Relaxed structures from a DFT study of a vacancy of Se in free-standing monolayer GeSe (puckered)

They can include metastable forms and reference structures, such as a clean host or a free molecule. Learned potentials proposed many of the starting structures, and made any amorphous part.

A slab (Ge50Se49, charge +2), relaxed in rev-vdW-DF2:
99
Lattice="19.7983 0 0 0 21.4263 0 0 0 19" pbc="T T F"
Se 5.919 2.587 8.206
Se 9.897 2.593 8.232
Se 13.873 2.588 8.204
Se 5.894 6.802 8.204
Se 9.896 6.839 8.166
Se 13.901 6.8 8.198
Se 1.983 6.888 8.213
Se 17.809 6.891 8.211
Ge 15.852 8.642 8.247
Se 1.986 11.14 8.203
Se 5.978 11.15 8.204
Se 9.898 11.092 8.228
Se 17.807 11.14 8.203
Se 13.814 11.152 8.205
Se 1.984 15.409 8.227
Se 17.808 15.408 8.229
Se 5.905 15.472 8.229
Se 9.894 15.518 8.231
Se 13.886 15.472 8.226
Se 9.896 19.721 8.219
Ge 7.909 0.064 8.261
Ge 11.881 0.062 8.261
Ge 15.853 0.15 8.31
Ge 3.937 0.152 8.31
Se 1.891 2.541 8.256
Se 17.905 2.535 8.257
Ge 3.942 4.317 8.279
Ge 15.85 4.31 8.274
Ge 7.928 4.351 8.255
Ge 11.863 4.352 8.254
Ge 19.794 4.383 8.276
Ge 3.94 8.64 8.25
Ge 7.9 8.586 8.261
Ge 11.892 8.583 8.257
Ge 19.795 8.658 8.262
Ge 3.97 12.901 8.258
Ge 7.926 12.902 8.252
Ge 11.867 12.905 8.253
Ge 15.821 12.902 8.258
Ge 19.795 12.898 8.256
Ge 19.794 17.148 8.267
Ge 3.927 17.206 8.265
Ge 15.863 17.204 8.267
Ge 7.906 17.253 8.27
Ge 11.883 17.252 8.27
Se 5.876 19.784 8.255
Se 13.915 19.78 8.257
Se 1.841 19.886 8.287
Se 17.95 19.883 8.291
Ge 19.794 21.359 9.244
Ge 5.997 2.249 10.744
Ge 13.799 2.247 10.743
Ge 5.987 6.494 10.706
Ge 9.896 6.518 10.701
Ge 13.804 6.495 10.702
Ge 1.949 6.561 10.739
Ge 17.841 6.559 10.737
Ge 9.897 10.692 10.734
Ge 1.985 10.785 10.728
Ge 5.926 10.779 10.729
Ge 13.866 10.779 10.73
Ge 17.805 10.786 10.728
Ge 5.946 15.052 10.745
Ge 9.896 15.104 10.747
Ge 13.846 15.055 10.743
Ge 9.895 19.362 10.748
Se 7.924 0.44 10.789
Se 11.871 0.439 10.788
Se 3.957 0.569 10.833
Se 15.838 0.566 10.832
Ge 9.896 2.191 10.757
Ge 2.178 2.468 10.765
Ge 17.618 2.466 10.768
Se 3.859 4.621 10.834
Se 15.936 4.617 10.828
Se 7.912 4.753 10.786
Se 11.881 4.754 10.785
Se 19.794 4.834 10.793
Se 7.901 8.935 10.796
Se 11.896 8.931 10.794
Se 3.973 9.036 10.773
Se 15.818 9.036 10.771
Se 19.794 9.006 10.794
Se 3.99 13.255 10.786
Se 7.928 13.319 10.775
Se 11.865 13.323 10.776
Se 15.802 13.256 10.786
Se 19.796 13.267 10.786
Ge 1.984 15.012 10.753
Ge 17.807 15.012 10.755
Se -0.001 17.498 10.802
Se 3.867 17.637 10.794
Se 7.878 17.618 10.797
Se 11.912 17.615 10.797
Se 15.923 17.631 10.797
Ge 1.908 19.326 10.826
Ge 17.881 19.323 10.829
Ge 5.924 19.392 10.77
Ge 13.865 19.39 10.772

A slab (Ge50Se49, charge +1, net moment 1 μB), relaxed in rev-vdW-DF2:
99
Lattice="19.7983 0 0 0 21.4263 0 0 0 19" pbc="T T F"
Se 1.962 2.579 8.071
Se 1.938 19.727 8.114
Ge 3.964 0.033 8.161
Se 5.922 2.572 8.155
Se 9.884 2.578 8.234
Se 13.836 2.602 8.236
Se 17.828 2.572 8.197
Ge 3.958 4.339 8.212
Ge 0.002 4.356 8.205
Se 1.984 6.901 8.184
Se 5.923 6.86 8.23
Se 9.886 6.86 8.234
Se 17.827 6.858 8.247
Se 1.975 11.149 8.242
Se 5.97 11.164 8.248
Se 1.978 15.41 8.244
Se 5.924 19.714 8.22
Ge 7.912 0.048 8.27
Ge 11.884 0.046 8.308
Ge 15.876 0.112 8.349
Ge 7.905 4.335 8.258
Ge 15.808 4.346 8.291
Ge 11.84 4.354 8.287
Se 13.878 6.811 8.256
Ge 0 8.648 8.285
Ge 3.962 8.646 8.27
Ge 7.896 8.624 8.305
Ge 11.864 8.599 8.337
Ge 15.857 8.611 8.325
Se 9.928 11.111 8.296
Se 13.845 11.127 8.305
Se 17.798 11.147 8.27
Ge 3.961 12.906 8.307
Ge 7.938 12.905 8.333
Ge 11.893 12.891 8.347
Ge 15.825 12.902 8.346
Ge 19.783 12.904 8.315
Se 5.941 15.419 8.269
Se 17.79 15.404 8.283
Se 9.92 15.474 8.307
Se 13.888 15.485 8.325
Ge 3.959 17.164 8.279
Ge 7.933 17.202 8.324
Ge 19.776 17.15 8.277
Se 9.896 19.712 8.263
Se 13.9 19.749 8.317
Ge 11.893 17.242 8.362
Ge 15.856 17.221 8.365
Se 17.928 19.859 8.44
Ge 0.161 0.104 8.598
Ge 1.621 1.792 10.449
Se 3.839 0.46 10.679
Ge 5.856 2.227 10.671
Ge 17.594 2.462 10.71
Se 0.074 4.708 10.732
Se 3.911 4.659 10.73
Ge 5.872 6.434 10.747
Ge 1.998 6.489 10.697
Ge 1.945 19.368 10.66
Ge 5.911 19.359 10.745
Se 11.84 0.446 10.825
Se 7.858 0.455 10.786
Ge 9.835 2.196 10.754
Ge 13.764 2.25 10.765
Se 7.868 4.693 10.785
Se 11.844 4.746 10.819
Ge 9.824 6.481 10.753
Ge 13.772 6.491 10.751
Ge 17.909 6.457 10.757
Se 0.006 8.992 10.813
Se 3.966 9.013 10.797
Se 7.912 8.984 10.832
Se 15.851 8.984 10.843
Ge 9.891 10.712 10.807
Ge 13.877 10.728 10.822
Ge 1.983 10.764 10.762
Ge 5.929 10.769 10.769
Ge 17.824 10.754 10.79
Se 0.002 13.277 10.837
Se 3.969 13.27 10.829
Ge 1.979 15.032 10.772
Ge 5.938 15.041 10.79
Ge 17.817 15.032 10.806
Ge 9.907 15.064 10.823
Ge 13.863 15.05 10.841
Se 0.013 17.534 10.796
Se 3.902 17.611 10.793
Se 7.883 17.605 10.84
Ge 9.874 19.367 10.79
Ge 13.853 19.378 10.834
Se 15.807 0.58 10.854
Se 15.928 4.62 10.853
Se 11.897 8.923 10.871
Se 7.929 13.294 10.853
Se 11.882 13.304 10.863
Se 15.826 13.274 10.869
Se 11.884 17.624 10.882
Se 15.881 17.615 10.894
Ge 17.865 19.314 10.929

A slab (Ge50Se49), relaxed in rev-vdW-DF2:
99
Lattice="19.7983 0 0 0 21.4263 0 0 0 19" pbc="T T F"
Ge 0.193 21.214 7.834
Se 2.05 19.452 8.002
Se 1.908 2.783 8.095
Ge 3.923 21.384 8.218
Se 5.873 2.594 8.314
Ge 19.762 4.461 8.332
Ge 3.937 4.413 8.404
Se 1.954 6.921 8.405
Se 1.982 15.32 8.373
Se 17.743 15.338 8.427
Ge 3.969 17.071 8.428
Ge 19.769 17.055 8.367
Se 5.896 19.721 8.405
Ge 7.902 0.066 8.479
Se 9.904 2.549 8.473
Ge 7.926 4.305 8.507
Se 5.964 6.881 8.478
Se 17.739 6.922 8.523
Ge 4.001 8.662 8.535
Se 1.956 11.114 8.466
Se 5.965 11.103 8.492
Se 17.75 11.13 8.514
Ge 3.973 12.857 8.525
Ge 19.758 12.871 8.527
Se 5.952 15.354 8.48
Se 9.878 15.453 8.529
Ge 7.912 17.172 8.534
Ge 15.838 17.208 8.544
Se 9.863 19.725 8.479
Se 13.897 19.724 8.482
Se 17.95 19.759 8.511
Ge 11.897 0.029 8.567
Ge 15.928 0.099 8.639
Se 13.915 2.523 8.591
Ge 11.933 4.284 8.62
Se 9.9 6.784 8.554
Se 13.854 6.793 8.589
Ge 11.885 8.544 8.619
Ge 7.963 8.599 8.575
Ge 15.77 8.636 8.624
Ge 19.737 8.673 8.553
Se 9.922 11.144 8.568
Se 13.792 11.13 8.58
Ge 7.956 12.904 8.601
Ge 11.864 12.916 8.618
Ge 15.781 12.901 8.599
Se 13.86 15.497 8.566
Ge 11.886 17.28 8.625
Ge 15.939 4.225 8.677
Se 17.999 2.519 8.783
Ge 1.089 1.201 9.867
Ge 1.918 19.33 10.552
Se 3.468 0.501 10.684
Ge 5.733 2.198 10.792
Se 3.924 4.706 10.924
Se 0.03 4.779 10.901
Ge 2.1 6.579 10.894
Ge 1.977 15.014 10.913
Se 0.034 17.446 10.864
Se 3.857 17.605 10.93
Ge 5.851 19.356 10.926
Se 7.779 0.468 10.978
Ge 9.848 2.155 10.984
Se 7.836 4.596 11.037
Ge 5.914 6.423 10.989
Ge 17.78 6.487 11.033
Ge 1.967 10.77 10.986
Ge 5.967 10.758 11.007
Ge 17.791 10.772 11.036
Se 3.955 13.243 11.035
Se 19.784 13.268 11.038
Ge 5.933 15.018 11.002
Ge 17.816 15.048 10.957
Ge 9.911 15.126 11.05
Se 7.807 17.621 11.042
Ge 17.963 19.311 11.002
Ge 9.878 19.351 11.008
Ge 14.011 19.511 11.018
Se 15.848 0.302 11.133
Se 11.844 0.38 11.087
Ge 13.94 2.042 11.108
Se 11.857 4.639 11.135
Se 15.86 4.687 11.15
Ge 9.874 6.363 11.062
Ge 13.866 6.411 11.108
Se 11.85 8.945 11.136
Se 3.951 8.986 11.066
Se 7.924 8.985 11.091
Se 15.804 9.001 11.146
Se 19.777 9.017 11.071
Ge 9.897 10.727 11.082
Ge 13.816 10.735 11.094
Se 7.916 13.295 11.112
Se 15.805 13.299 11.11
Se 11.867 13.357 11.131
Ge 13.848 15.094 11.08
Se 11.838 17.624 11.114
Se 15.957 17.659 11.065
Ge 18.88 2.349 11.166

A slab (Ge50Se49, charge -1, net moment 1 μB), relaxed in rev-vdW-DF2:
99
Lattice="19.7983 0 0 0 21.4263 0 0 0 19" pbc="T T F"
Se 13.876 2.531 8.109
Se 17.853 2.534 8.057
Se 13.798 15.362 8.138
Se 17.78 19.498 8.144
Ge 15.876 21.279 8.137
Ge 11.873 0.01 8.231
Se 9.886 2.567 8.192
Ge 11.897 4.298 8.234
Ge 15.887 4.277 8.178
Se 9.919 6.836 8.213
Se 13.871 6.85 8.193
Se 1.973 6.855 8.243
Se 5.941 6.859 8.247
Se 17.816 6.87 8.192
Se 1.979 11.131 8.238
Se 5.935 11.086 8.239
Se 9.882 11.143 8.201
Se 13.857 11.179 8.185
Se 17.819 11.16 8.201
Se 5.883 15.45 8.214
Se 9.829 15.387 8.189
Se 17.877 15.453 8.193
Ge 11.874 17.102 8.236
Se 13.813 19.627 8.151
Se 9.863 19.702 8.207
Ge 7.875 0.033 8.301
Se 5.922 2.57 8.276
Ge 0.041 4.287 8.271
Ge 7.896 4.329 8.303
Ge 0 8.616 8.292
Ge 3.964 8.612 8.33
Ge 7.935 8.618 8.313
Ge 11.886 8.604 8.268
Ge 15.841 8.626 8.255
Ge 0.008 12.916 8.309
Ge 3.966 12.87 8.314
Ge 7.917 12.868 8.296
Ge 15.825 12.937 8.254
Ge 11.917 12.993 8.29
Se 2.013 15.38 8.265
Ge 0.044 17.191 8.315
Ge 7.89 17.187 8.284
Ge 16 17.368 8.282
Se 5.876 19.707 8.271
Ge 3.867 0.062 8.402
Se 1.988 2.532 8.428
Ge 3.909 4.308 8.35
Ge 3.926 17.215 8.354
Se 1.675 20.02 8.507
Ge 0.269 0.06 10.225
Ge 18.053 1.791 10.42
Se 15.889 0.36 10.642
Ge 13.919 2.155 10.614
Ge 13.904 15.151 10.639
Ge 18.057 19.512 10.635
Se 11.905 0.424 10.735
Ge 9.927 2.18 10.708
Se 15.883 4.618 10.696
Ge 9.937 6.45 10.725
Ge 13.929 6.398 10.701
Ge 17.816 6.425 10.704
Ge 9.938 10.791 10.709
Ge 13.854 10.783 10.701
Ge 17.799 10.774 10.715
Ge 5.914 15.046 10.733
Ge 9.892 15.016 10.711
Ge 17.793 15.066 10.705
Ge 13.885 19.24 10.68
Ge 9.903 19.301 10.714
Se 7.93 0.433 10.812
Ge 5.962 2.21 10.795
Se 3.958 4.732 10.844
Se 7.943 4.724 10.815
Se 11.927 4.663 10.754
Se 19.75 4.68 10.77
Ge 1.946 6.441 10.758
Ge 5.935 6.49 10.766
Se 3.942 8.981 10.845
Se 7.952 8.976 10.825
Se 11.895 9.007 10.775
Se 15.821 9.016 10.767
Se 19.771 9.003 10.808
Ge 1.962 10.747 10.756
Ge 5.958 10.718 10.759
Se 3.973 13.244 10.832
Se 7.874 13.271 10.809
Se 11.857 13.284 10.807
Se 15.834 13.311 10.767
Se 19.786 13.275 10.823
Ge 1.991 15.011 10.773
Se 0.005 17.517 10.843
Se 7.913 17.546 10.803
Se 11.854 17.516 10.764
Se 15.823 17.513 10.801
Ge 5.924 19.304 10.777
Se 4.018 0.431 10.909
Ge 1.919 1.962 10.925
Se 3.949 17.545 10.865
Ge 1.871 19.322 10.943

A slab (Ge50Se49, charge -2), relaxed in rev-vdW-DF2:
99
Lattice="19.7983 0 0 0 21.4263 0 0 0 19" pbc="T T F"
Se 17.842 2.529 8.049
Se 13.871 2.525 8.067
Se 9.896 2.553 8.133
Ge 15.895 4.268 8.113
Se 9.922 6.866 8.126
Se 13.87 6.869 8.111
Se 17.827 6.854 8.116
Se 9.895 11.136 8.104
Se 13.898 11.18 8.115
Se 17.834 11.168 8.143
Se 9.837 15.348 8.123
Se 13.806 15.348 8.094
Se 5.9 15.416 8.146
Se 13.809 19.595 8.126
Ge 15.872 21.252 8.132
Se 5.942 2.566 8.206
Ge 0.041 4.262 8.202
Ge 7.908 4.317 8.22
Ge 11.906 4.286 8.159
Se 1.971 6.845 8.159
Se 5.958 6.871 8.159
Ge 0.006 8.601 8.215
Ge 3.972 8.604 8.245
Ge 7.949 8.645 8.227
Ge 11.89 8.631 8.186
Ge 15.849 8.619 8.183
Se 1.976 11.137 8.173
Se 5.905 11.093 8.153
Ge 7.918 12.864 8.226
Ge 15.849 12.949 8.213
Ge 11.94 12.99 8.233
Se 2.004 15.398 8.237
Se 17.894 15.469 8.182
Ge 7.9 17.146 8.23
Ge 11.877 17.073 8.195
Se 17.786 19.493 8.226
Se 5.883 19.686 8.235
Se 9.866 19.687 8.162
Ge 11.879 21.412 8.197
Ge 7.87 0.009 8.258
Se 2.019 2.531 8.349
Ge 3.922 4.305 8.26
Ge 0.018 12.928 8.271
Ge 3.962 12.882 8.26
Ge 0.053 17.226 8.342
Ge 3.944 17.214 8.34
Ge 16.021 17.385 8.293
Ge 3.859 0.036 8.352
Se 1.67 20.016 8.478
Ge 0.214 0.052 10.193
Ge 18.061 1.79 10.429
Se 15.846 0.359 10.612
Ge 13.926 2.145 10.575
Se 15.868 4.635 10.626
Ge 13.923 6.419 10.616
Ge 17.826 6.408 10.624
Ge 9.94 6.468 10.634
Ge 9.949 10.822 10.612
Ge 13.869 10.78 10.626
Ge 17.815 10.764 10.649
Ge 9.894 14.961 10.649
Ge 13.938 15.167 10.6
Se 11.898 0.413 10.695
Ge 5.963 2.205 10.723
Ge 9.929 2.167 10.65
Se 7.952 4.736 10.727
Se 11.917 4.69 10.67
Se 19.768 4.666 10.701
Ge 1.96 6.431 10.671
Ge 5.948 6.496 10.672
Se 7.952 8.992 10.737
Se 11.904 9.02 10.695
Se 15.837 9.006 10.695
Se 19.78 8.99 10.732
Ge 1.967 10.736 10.683
Ge 5.963 10.721 10.669
Se 7.875 13.235 10.734
Se 11.859 13.243 10.744
Se 15.854 13.31 10.728
Ge 2.012 15.015 10.737
Ge 5.904 15.061 10.673
Ge 17.807 15.061 10.686
Se 7.933 17.514 10.745
Se 11.831 17.487 10.719
Ge 5.917 19.241 10.744
Ge 13.873 19.2 10.657
Ge 9.902 19.274 10.668
Ge 18.144 19.543 10.73
Se 4.028 0.436 10.847
Se 7.936 0.433 10.761
Ge 1.893 1.94 10.836
Se 3.978 4.735 10.755
Se 3.943 8.972 10.761
Se 3.969 13.244 10.78
Se 0.002 13.268 10.787
Se 4.003 17.492 10.829
Se 15.774 17.456 10.798
Se 0.013 17.533 10.871
Ge 1.797 19.418 10.951
